Relaxed structures: Amm2 KNbO3(100) on Pm-3m SrZrO3(100)

2 cells of KNbO3(100) on 2 of SrZrO3(100), with [001] along [011]; the film is strained by +3.0% and +2.7% in the plane and −1.7% along its normal. The learned potential PET-MAD placed the film on the substrate, for up to three pairs of terminations. DFT then relaxed up to 6 Å on each side of the interface, with the rest of the substrate held and the rest of the film rigid, and the same atoms of each slab alone.

The strained slab of Amm2 KNbO3(100) alone (10 K, 10 Nb and 30 O atoms), relaxed in r2SCAN+rVV10:
50
Lattice="4.1398 4.1398 0 -4.1398 4.1398 0 0 0 33.6" pbc="T T F"
O 2.107 5.965 7.047
K 0.096 8.1 6.986
O 0.132 1.857 8.834
Nb -1.791 2.071 8.778
O -2.003 3.993 8.832
O 2.18 3.821 8.878
O -0.038 6.041 8.879
Nb -1.875 6.124 9.108
K -3.95 4.052 10.911
K 0.219 4.078 10.873
O -2 6 10.946
O 2.156 6.017 10.944
O 0.073 1.94 12.901
Nb -1.767 2.095 12.901
O -1.924 3.934 12.902
O 2.216 3.934 12.902
O 0.073 6.08 12.901
Nb -1.767 6.235 12.901
K -3.927 4.075 14.851
K 0.213 4.075 14.851
O -2.002 6 14.851
O 2.138 6 14.851
O 0.073 1.94 16.8
Nb -1.767 2.095 16.8
O -1.924 3.934 16.801
O 2.216 3.934 16.801
O 0.073 6.08 16.8
Nb -1.767 6.235 16.8
K -3.927 4.075 18.75
K 0.213 4.075 18.75
O -2.002 6 18.75
O 2.138 6 18.75
O 0.073 1.94 20.699
Nb -1.767 2.095 20.7
O -1.924 3.934 20.701
O 2.216 3.934 20.701
O 0.073 6.08 20.699
Nb -1.767 6.235 20.7
O -1.985 6.017 22.639
O 2.137 5.995 22.646
K 0.188 4.048 22.698
K -3.93 4.07 22.727
Nb -1.871 1.989 24.491
O -0.04 1.904 24.722
O -1.955 3.816 24.723
O 2.143 3.994 24.76
O 0.136 6.002 24.754
Nb -1.784 6.217 24.829
K 0.107 3.969 26.635
O -2.025 5.969 26.558

The interface (10 K, 10 Nb, 60 O, 10 Sr and 10 Zr atoms), relaxed in r2SCAN+rVV10:
100
Lattice="4.1398 4.1398 0 -4.1398 4.1398 0 0 0 53.76" pbc="T T F"
O 0.002 2.064 6.647
O -2.064 4.136 6.646
O 2.075 4.136 6.646
Zr -2.072 6.205 6.633
O 0.002 6.204 6.647
Zr 2.068 6.205 6.633
Sr -0.008 4.134 8.467
Sr 4.132 4.134 8.467
O -2.065 2.068 8.587
O -2.065 6.208 8.587
Zr -2.069 2.069 10.678
O 0.004 2.07 10.673
O -2.056 4.139 10.675
O 2.084 4.139 10.675
Zr -2.069 6.209 10.678
O 0.004 6.21 10.673
Sr 0 0 12.724
O -2.07 2.07 12.724
O 2.07 2.07 12.724
Sr 0 4.14 12.724
Zr -2.07 2.07 14.794
O 0 2.07 14.794
Zr 2.07 2.07 14.794
O -2.07 4.14 14.794
O 2.07 4.14 14.794
O 0 6.21 14.794
Sr 0 0 16.864
O -2.07 2.07 16.864
O 2.07 2.07 16.864
Sr 0 4.14 16.864
Zr -2.07 2.07 18.934
O 0 2.07 18.934
Zr 2.07 2.07 18.934
O -2.07 4.14 18.934
O 2.07 4.14 18.934
O 0 6.21 18.934
Sr 0.016 4.034 20.943
Sr 4.055 4.166 20.916
O -1.872 1.953 21.003
O 1.937 2.26 21.005
O -2.522 4.133 22.81
O -0.004 5.747 22.821
Zr -2.061 2.101 23.093
Zr -2.006 6.206 23.071
O 0.005 2.436 23.275
O 2.467 4.128 23.253
Sr -3.903 4.246 24.834
Sr 0.135 4.312 24.996
O -1.927 5.811 25.095
O 1.637 6.389 25.066
O 0.4 4 27.566
K -1.607 6.153 27.569
Nb 0.654 4.243 29.32
O 0.48 1.84 29.414
O 2.562 4.035 29.382
O -1.723 4.064 29.439
O 0.45 6.152 29.392
Nb -3.556 4.148 29.639
K -1.473 2.097 31.397
K -1.506 6.218 31.438
O -3.702 4.021 31.478
O 0.464 4.04 31.466
O 0.521 1.955 33.427
O -1.623 4.101 33.426
O 2.517 4.101 33.426
Nb -3.463 4.256 33.426
Nb 0.677 4.256 33.426
O 0.521 6.095 33.427
K -1.482 2.096 35.376
O -3.698 4.021 35.376
O 0.442 4.021 35.376
K -1.482 6.236 35.376
O 0.521 1.955 37.326
O -1.623 4.101 37.325
O 2.517 4.101 37.325
Nb -3.463 4.256 37.325
Nb 0.677 4.256 37.325
O 0.521 6.095 37.326
K -1.482 2.096 39.276
O -3.698 4.021 39.276
O 0.442 4.021 39.276
K -1.482 6.236 39.276
O 0.521 1.955 41.226
O -1.623 4.101 41.224
O 2.517 4.101 41.224
Nb -3.463 4.256 41.224
Nb 0.677 4.256 41.224
O 0.521 6.095 41.226
K -1.507 2.07 43.223
O -3.68 4.038 43.164
O 0.441 4.016 43.171
K -1.486 6.231 43.252
Nb 0.574 4.149 45.016
O 2.404 4.065 45.247
O 0.489 5.977 45.248
O 0.448 2.015 45.285
O -1.559 4.023 45.279
Nb -3.479 4.238 45.354
O -3.72 3.99 47.083
K -1.589 1.99 47.16
